Relaxed structures: P4/nmm PrOCl(001) on Pmna PdP2O6(010)

3 cells of PrOCl(001) on 1 of PdP2O6(010), with [100] along [001]; the film is strained by +2.8% and +2.0% in the plane and −2.5% along its normal. The learned potential PET-MAD placed the film on the substrate, for up to three pairs of terminations. DFT then relaxed up to 6 Å on each side of the interface, with the rest of the substrate held and the rest of the film rigid, and the same atoms of each slab alone.

The interface (18 Cl, 78 O, 20 P, 10 Pd and 18 Pr atoms), relaxed in r2SCAN+rVV10:
144
Lattice="4.148 0 0 0 12.543 0 0 0 57.6" pbc="T T F"
O 3.577 1.114 6.674
O 2.644 5.205 6.747
O 1.051 3.144 6.809
P 0.037 2.129 7.524
P 2.053 4.141 7.555
O 3.125 3.135 8.19
O 0.863 1.599 8.731
O 1.225 4.637 8.776
Pd 0.08 0.106 9.683
Pd 2.007 6.159 9.677
O 2.776 7.687 10.814
O 3.44 11.132 10.821
O 3.34 1.437 10.918
O 2.895 4.84 10.934
O 1.038 3.137 11.249
O 1.035 9.409 11.217
P 2.069 8.413 11.912
P 0.002 10.401 11.915
P 4.144 2.166 11.954
P 2.08 4.105 11.957
O 3.108 9.408 12.607
O 3.111 3.134 12.688
O 0.767 1.421 12.992
O 1.307 4.851 12.992
O 1.307 7.692 12.992
O 0.767 11.122 12.992
Pd 0 0 14.169
Pd 2.074 6.271 14.169
O 3.381 1.421 15.346
O 2.841 4.851 15.346
O 2.841 7.692 15.346
O 3.381 11.122 15.346
O 1.037 3.136 15.694
O 1.037 9.407 15.694
P 0 2.156 16.397
P 2.074 4.116 16.397
P 2.074 8.427 16.397
P 0 10.387 16.397
O 3.111 3.136 17.1
O 3.111 9.407 17.1
O 0.767 1.421 17.448
O 1.307 4.851 17.448
O 1.307 7.692 17.448
O 0.767 11.122 17.448
Pd 0 0 18.625
Pd 2.074 6.271 18.625
O 3.381 1.421 19.802
O 2.841 4.851 19.802
O 2.841 7.692 19.802
O 3.381 11.122 19.802
O 1.037 3.136 20.15
O 1.037 9.407 20.15
P 0 2.156 20.853
P 2.074 4.116 20.853
P 2.074 8.427 20.853
P 0 10.387 20.853
O 3.111 3.136 21.556
O 3.111 9.407 21.556
O 0.767 1.421 21.904
O 1.307 4.851 21.904
O 1.307 7.692 21.904
O 0.767 11.122 21.904
Pd 0 0 23.081
Pd 2.074 6.271 23.081
O 3.4 1.408 24.283
O 2.836 4.881 24.297
O 2.819 7.7 24.266
O 3.356 11.131 24.26
O 1.05 3.14 24.595
O 1.009 9.418 24.612
P 0.022 2.162 25.321
P 2.074 4.117 25.332
P 2.045 8.429 25.321
P 4.114 10.396 25.323
O 3.123 3.137 26.026
O 3.078 9.413 26.033
O 0.781 1.463 26.406
O 1.308 4.794 26.423
O 1.251 7.687 26.352
O 0.741 11.139 26.372
Pd 4.116 0.029 27.572
Pd 1.9 6.277 27.651
O 3.255 11.26 28.715
O 2.54 7.645 28.87
O 0.797 9.449 29.054
P 3.976 10.485 29.818
P 1.779 8.486 29.885
O 2.864 9.52 30.359
O 0.502 11.199 30.914
O 1.101 7.854 31.029
Cl 2.92 5.236 32.24
Cl 2.788 1.288 32.258
Cl 2.856 9.593 32.923
Pr 0.778 3.294 33.69
Pr 0.801 7.439 33.663
Pr 0.758 11.702 33.659
O 0.764 1.22 34.843
O 0.791 5.369 34.837
O 2.852 3.294 34.866
O 2.862 7.411 34.862
O 0.779 9.567 34.927
O 2.841 11.723 34.874
Pr 2.841 1.22 36.024
Pr 2.861 5.372 36.02
Pr 2.852 9.568 35.999
Cl 0.777 3.295 37.331
Cl 0.777 7.476 37.331
Cl 0.777 11.657 37.331
Cl 2.851 1.204 39.053
Cl 2.851 5.385 39.053
Cl 2.851 9.566 39.053
Pr 0.777 3.295 40.358
Pr 0.777 7.476 40.358
Pr 0.777 11.657 40.358
O 0.776 1.204 41.505
O 2.851 3.295 41.509
O 0.776 5.385 41.505
O 2.851 7.476 41.509
O 0.776 9.566 41.505
O 2.851 11.657 41.509
Pr 2.851 1.204 42.656
Pr 2.851 5.385 42.656
Pr 2.851 9.566 42.656
Cl 0.777 3.295 43.962
Cl 0.777 7.476 43.962
Cl 0.777 11.657 43.962
Cl 2.851 1.204 45.684
Cl 2.851 5.385 45.684
Cl 2.851 9.566 45.684
Pr 0.78 3.296 47.042
Pr 0.78 7.477 47.042
Pr 0.78 11.658 47.042
O 0.781 1.204 48.214
O 2.855 3.296 48.214
O 0.781 5.385 48.214
O 2.855 7.476 48.214
O 0.781 9.566 48.214
O 2.855 11.658 48.214
Pr 2.853 1.204 49.396
Pr 2.853 5.385 49.396
Pr 2.853 9.566 49.396
Cl 0.774 3.297 50.79
Cl 0.774 7.478 50.79
Cl 0.774 11.659 50.79

The strained slab of P4/nmm PrOCl(001) alone (18 Cl, 18 O and 18 Pr atoms), relaxed in r2SCAN+rVV10:
54
Lattice="4.148 0 0 0 12.543 0 0 0 32" pbc="T T F"
Cl 2.839 1.208 6.814
Cl 2.839 5.389 6.814
Cl 2.835 9.57 6.814
Pr 0.763 3.297 8.204
Pr 0.763 7.478 8.204
Pr 0.763 11.659 8.204
O 0.763 1.207 9.355
O 2.837 3.298 9.36
O 0.763 5.388 9.355
O 2.837 7.479 9.36
O 0.763 9.569 9.355
O 2.837 11.66 9.36
Pr 2.837 1.207 10.509
Pr 2.837 5.388 10.509
Pr 2.837 9.569 10.509
Cl 0.762 3.298 11.822
Cl 0.762 7.479 11.822
Cl 0.762 11.66 11.822
Cl 2.836 1.207 13.545
Cl 2.836 5.388 13.545
Cl 2.836 9.569 13.545
Pr 0.762 3.297 14.85
Pr 0.762 7.478 14.85
Pr 0.762 11.659 14.85
O 0.761 1.207 15.997
O 2.836 3.297 16.001
O 0.761 5.388 15.997
O 2.836 7.478 16.001
O 0.761 9.569 15.997
O 2.836 11.659 16.001
Pr 2.836 1.207 17.148
Pr 2.836 5.388 17.148
Pr 2.836 9.569 17.148
Cl 0.762 3.298 18.454
Cl 0.762 7.479 18.454
Cl 0.762 11.66 18.454
Cl 2.836 1.207 20.176
Cl 2.836 5.388 20.176
Cl 2.836 9.569 20.176
Pr 0.765 3.299 21.534
Pr 0.765 7.48 21.534
Pr 0.765 11.661 21.534
O 0.766 1.207 22.706
O 2.84 3.298 22.706
O 0.766 5.388 22.706
O 2.84 7.479 22.706
O 0.766 9.569 22.706
O 2.84 11.66 22.706
Pr 2.838 1.207 23.887
Pr 2.838 5.388 23.887
Pr 2.838 9.569 23.887
Cl 0.759 3.3 25.282
Cl 0.759 7.481 25.282
Cl 0.759 11.662 25.282
